Relaxed structures: Pnma InSbS3(001) on R-3 ZnPtF6(01-12)

3 cells of InSbS3(001) on 4 of ZnPtF6(01-12), with [1-10] along [2-1-10]; the film is strained by +3.0% and −4.5% in the plane and +1.2% along its normal. The learned potential PET-MAD placed the film on the substrate, for up to three pairs of terminations. DFT then relaxed up to 6 Å on each side of the interface, with the rest of the substrate held and the rest of the film rigid, and the same atoms of each slab alone.

The interface (120 F, 18 In, 20 Pt, 54 S, 18 Sb and 20 Zn atoms), relaxed in r2SCAN+rVV10:
250
Lattice="-9.7692 0 0 -4.8846 -10.7705 0 0 0 51.84" pbc="T T F"
F -11.487 -5.864 6.708
F -6.603 -5.864 6.708
F -6.603 -0.479 6.708
F -1.718 -0.479 6.708
F -13.78 -10.469 7.88
F -8.896 -10.469 7.88
F -13.07 -7.772 7.86
F -8.186 -7.772 7.86
F -8.896 -5.084 7.88
F -4.011 -5.084 7.88
F -8.186 -2.386 7.86
F -3.301 -2.386 7.86
Pt -12.214 -6.109 8.434
Pt -7.329 -6.109 8.434
Pt -7.329 -0.724 8.434
Pt -2.444 -0.724 8.434
Zn -9.69 -8.825 8.619
Zn -4.805 -8.825 8.619
Zn -9.69 -3.44 8.619
Zn -4.805 -3.44 8.619
F -11.373 -9.819 8.988
F -6.488 -9.819 8.988
F -10.642 -7.134 8.963
F -5.757 -7.134 8.963
F -11.373 -4.434 8.988
F -6.488 -4.434 8.988
F -5.757 -1.749 8.963
F -0.873 -1.749 8.963
F -8.093 -6.392 10.255
F -3.208 -6.392 10.255
F -8.093 -1.006 10.255
F -3.208 -1.006 10.255
F -13.809 -9.085 10.406
F -8.924 -9.085 10.406
F -8.924 -3.7 10.406
F -4.04 -3.7 10.406
F -11.328 -8.353 11.53
F -6.443 -8.353 11.53
F -10.567 -5.622 11.548
F -5.683 -5.622 11.548
F -6.443 -2.967 11.53
F -1.558 -2.967 11.53
F -5.683 -0.237 11.548
F -0.798 -0.237 11.548
Pt -9.762 -9.336 12.148
Pt -4.877 -9.336 12.148
Zn -12.22 -6.64 12.105
Zn -7.335 -6.64 12.105
Pt -9.762 -3.951 12.148
Pt -4.877 -3.951 12.148
Zn -7.335 -1.255 12.105
Zn -2.45 -1.255 12.105
F -13.065 -10.307 12.723
F -8.18 -10.307 12.723
F -8.972 -7.652 12.708
F -4.087 -7.652 12.708
F -8.18 -4.922 12.723
F -3.296 -4.922 12.723
F -8.972 -2.267 12.708
F -4.087 -2.267 12.708
F -10.561 -9.584 13.9
F -5.676 -9.584 13.9
F -10.561 -4.198 13.9
F -5.676 -4.198 13.9
F -11.42 -6.878 13.967
F -6.535 -6.878 13.967
F -6.535 -1.493 13.967
F -1.651 -1.493 13.967
F -8.916 -6.154 15.144
F -4.031 -6.154 15.144
F -8.916 -0.769 15.144
F -4.031 -0.769 15.144
F -13.009 -8.81 15.159
F -8.124 -8.81 15.159
F -8.124 -3.424 15.159
F -3.24 -3.424 15.159
Zn -9.769 -9.816 15.735
Zn -4.885 -9.816 15.735
Pt -12.212 -7.123 15.735
Pt -7.327 -7.123 15.735
Zn -9.769 -4.431 15.735
Zn -4.885 -4.431 15.735
Pt -7.327 -1.738 15.735
Pt -2.442 -1.738 15.735
F -10.623 -8.092 16.327
F -5.738 -8.092 16.327
F -11.414 -5.437 16.312
F -6.529 -5.437 16.312
F -10.623 -2.707 16.327
F -5.738 -2.707 16.327
F -6.529 -0.051 16.312
F -1.645 -0.051 16.312
F -13.003 -7.368 17.503
F -8.118 -7.368 17.503
F -8.118 -1.983 17.503
F -3.234 -1.983 17.503
F -13.862 -10.048 17.571
F -8.978 -10.048 17.571
F -8.978 -4.663 17.571
F -4.093 -4.663 17.571
F -11.358 -9.325 18.748
F -6.473 -9.325 18.748
F -11.358 -3.939 18.748
F -6.473 -3.939 18.748
F -10.567 -6.594 18.762
F -5.682 -6.594 18.762
F -5.682 -1.209 18.762
F -0.797 -1.209 18.762
Pt -9.779 -10.298 19.317
Pt -4.891 -10.299 19.322
Zn -7.321 -7.604 19.341
Pt -9.775 -4.912 19.325
Pt -4.891 -4.911 19.322
Zn -12.2 -7.606 19.376
Zn -7.321 -2.223 19.363
Zn -2.43 -2.227 19.377
F -8.971 -8.623 19.891
F -4.079 -8.633 19.911
F -8.197 -5.882 19.913
F -3.326 -5.889 19.938
F -8.974 -3.24 19.914
F -4.085 -3.246 19.919
F -8.214 -0.509 19.934
F -3.333 -0.516 19.927
F -10.619 -10.553 21.049
F -5.702 -10.581 21.063
F -6.466 -7.841 21.136
F -10.574 -5.159 21.081
F -5.704 -5.151 21.069
F -11.435 -7.863 21.204
F -1.696 -2.495 21.232
F -6.544 -2.427 21.185
F -8.173 -9.815 22.306
F -8.899 -7.105 22.311
F -13.026 -9.807 22.494
F -3.962 -7.1 22.518
F -8.097 -4.429 22.46
F -3.205 -4.461 22.584
F -8.841 -1.74 22.566
F -3.964 -1.736 22.58
Zn -4.929 -0.041 22.814
Pt -7.346 -8.139 22.877
Zn -9.759 -5.431 22.875
Zn -4.921 -5.445 22.851
Zn -0.027 -0.045 22.86
Pt -12.164 -8.139 23.043
Pt -7.236 -2.765 23.024
Pt -2.376 -2.759 23.081
F -5.765 -9.139 23.439
F -6.48 -6.497 23.506
F -5.652 -3.78 23.55
F -10.624 -9.202 23.59
F -11.253 -6.505 23.642
F -10.565 -3.794 23.612
F -6.386 -1.108 23.624
F -1.558 -1.054 23.604
F -8.318 -8.412 24.499
F -12.88 -8.38 24.779
F -7.867 -3.097 24.772
F -3.02 -2.976 24.86
S -8.248 -5.758 26.186
S -9.88 -2.09 26.324
S -6.473 -9.406 26.383
Sb -8.649 -8.145 27.162
Sb -10.358 -4.549 27.196
S -4.468 -6.257 27.348
Sb -2.198 -0.992 27.284
S -12.58 -9.913 27.41
S -6.085 -2.699 27.388
In -6.615 -5.089 28.136
In -4.893 -8.641 28.158
In -8.218 -1.518 28.177
S -10.85 -6.934 28.809
S -9.232 -10.518 28.869
S -2.697 -3.372 28.851
S -7.423 -7.514 29.183
S -9.044 -3.984 29.181
S -0.949 -0.43 29.321
In -11.66 -9.48 29.733
In -3.531 -5.853 29.708
In -5.178 -2.288 29.724
S -4.009 -8.239 30.507
S -5.646 -4.662 30.517
S -7.28 -1.081 30.544
Sb -8.004 -10.018 30.962
Sb -9.675 -6.42 30.951
Sb -1.497 -2.796 30.957
S -10.225 -8.827 31.753
S -11.853 -5.237 31.753
S -3.712 -1.647 31.753
S -14.294 -10.626 33
S -6.153 -7.036 33
S -7.781 -3.445 33
Sb -3.98 -8.214 33.796
Sb -5.609 -4.624 33.796
Sb -7.237 -1.034 33.796
S -7.993 -10.009 34.178
S -9.622 -6.418 34.178
S -1.481 -2.828 34.178
In -7.537 -7.644 35.084
In -9.165 -4.054 35.084
In -1.024 -0.464 35.084
S -11.526 -9.379 35.536
S -3.385 -5.788 35.536
S -5.014 -2.198 35.536
S -5.128 -8.74 35.959
S -6.756 -5.15 35.959
S -8.384 -1.56 35.959
In -9.118 -10.479 36.413
In -10.746 -6.888 36.413
In -2.605 -3.298 36.413
S -8.661 -8.111 37.317
S -10.289 -4.521 37.317
S -2.148 -0.931 37.317
Sb -12.669 -9.903 37.699
Sb -4.528 -6.313 37.699
Sb -6.156 -2.723 37.699
S -12.127 -7.494 38.502
S -3.986 -3.904 38.502
S -5.615 -0.314 38.502
S -6.431 -9.29 39.745
S -8.059 -5.699 39.745
S -9.688 -2.109 39.745
Sb -8.637 -8.121 40.52
Sb -10.266 -4.531 40.52
Sb -2.125 -0.94 40.52
S -12.649 -9.876 40.965
S -4.508 -6.285 40.965
S -6.137 -2.695 40.965
In -4.982 -8.658 41.774
In -6.61 -5.068 41.774
In -8.238 -1.478 41.774
S -9.237 -10.543 42.243
S -10.865 -6.952 42.243
S -2.724 -3.362 42.243
S -7.452 -7.584 42.638
S -9.08 -3.994 42.638
S -0.939 -0.403 42.638
In -11.701 -9.444 43.324
In -3.56 -5.854 43.324
In -5.188 -2.264 43.324
S -4.051 -8.239 44.105
S -5.679 -4.649 44.105
S -7.307 -1.059 44.105
Sb -7.971 -9.965 44.257
Sb -9.6 -6.375 44.257
Sb -1.459 -2.785 44.257
S -10.104 -8.765 45.201
S -11.733 -5.175 45.201
S -3.592 -1.585 45.201

The strained slab of Pnma InSbS3(001) alone (18 In, 54 S and 18 Sb atoms), relaxed in r2SCAN+rVV10:
90
Lattice="-9.7692 0 0 -4.8846 -10.7705 0 0 0 32" pbc="T T F"
S -6.523 -9.347 6.516
S -8.15 -5.757 6.513
S -9.779 -2.168 6.516
Sb -8.647 -8.137 7.468
Sb -10.275 -4.55 7.468
Sb -2.135 -0.958 7.468
S -12.586 -9.877 7.643
S -4.445 -6.286 7.643
S -6.073 -2.696 7.643
In -4.941 -8.671 8.425
In -6.569 -5.081 8.424
In -8.197 -1.491 8.425
S -9.177 -10.537 9.104
S -10.806 -6.947 9.105
S -2.664 -3.357 9.104
S -7.384 -7.571 9.478
S -9.013 -3.98 9.478
S -0.872 -0.39 9.477
In -11.648 -9.456 9.968
In -3.507 -5.865 9.967
In -5.135 -2.275 9.967
S -3.982 -8.24 10.784
S -5.61 -4.65 10.783
S -7.238 -1.06 10.784
Sb -7.999 -10.002 11.229
Sb -9.628 -6.412 11.229
Sb -1.487 -2.822 11.229
S -10.197 -8.831 12.007
S -11.825 -5.24 12.007
S -3.684 -1.65 12.007
S -14.265 -10.629 13.253
S -6.124 -7.039 13.253
S -7.752 -3.449 13.253
Sb -3.952 -8.217 14.049
Sb -5.58 -4.627 14.049
Sb -7.208 -1.037 14.049
S -7.965 -10.012 14.431
S -9.593 -6.422 14.431
S -1.452 -2.832 14.431
In -7.508 -7.647 15.337
In -9.137 -4.057 15.337
In -0.996 -0.467 15.337
S -11.498 -9.382 15.789
S -3.357 -5.792 15.789
S -4.985 -2.202 15.789
S -5.099 -8.743 16.213
S -6.727 -5.153 16.213
S -8.355 -1.563 16.213
In -9.09 -10.482 16.666
In -10.718 -6.892 16.666
In -2.577 -3.301 16.666
S -8.632 -8.115 17.57
S -10.261 -4.525 17.57
S -2.119 -0.935 17.57
Sb -12.641 -9.907 17.953
Sb -4.5 -6.317 17.953
Sb -6.128 -2.726 17.953
S -12.099 -7.497 18.755
S -3.958 -3.907 18.755
S -5.586 -0.317 18.755
S -6.403 -9.293 19.998
S -8.031 -5.703 19.998
S -9.659 -2.113 19.998
Sb -8.609 -8.124 20.773
Sb -10.237 -4.534 20.773
Sb -2.096 -0.944 20.773
S -12.621 -9.879 21.218
S -4.48 -6.289 21.218
S -6.108 -2.699 21.218
In -4.953 -8.662 22.028
In -6.581 -5.072 22.028
In -8.21 -1.481 22.028
S -9.208 -10.546 22.496
S -10.836 -6.956 22.496
S -2.695 -3.366 22.496
S -7.424 -7.587 22.891
S -9.052 -3.997 22.891
S -0.911 -0.407 22.891
In -11.672 -9.448 23.577
In -3.531 -5.858 23.577
In -5.16 -2.267 23.577
S -4.022 -8.242 24.358
S -5.651 -4.652 24.358
S -7.279 -1.062 24.358
Sb -7.943 -9.969 24.511
Sb -9.571 -6.379 24.511
Sb -1.43 -2.788 24.511
S -10.076 -8.768 25.455
S -11.704 -5.178 25.455
S -3.563 -1.588 25.455
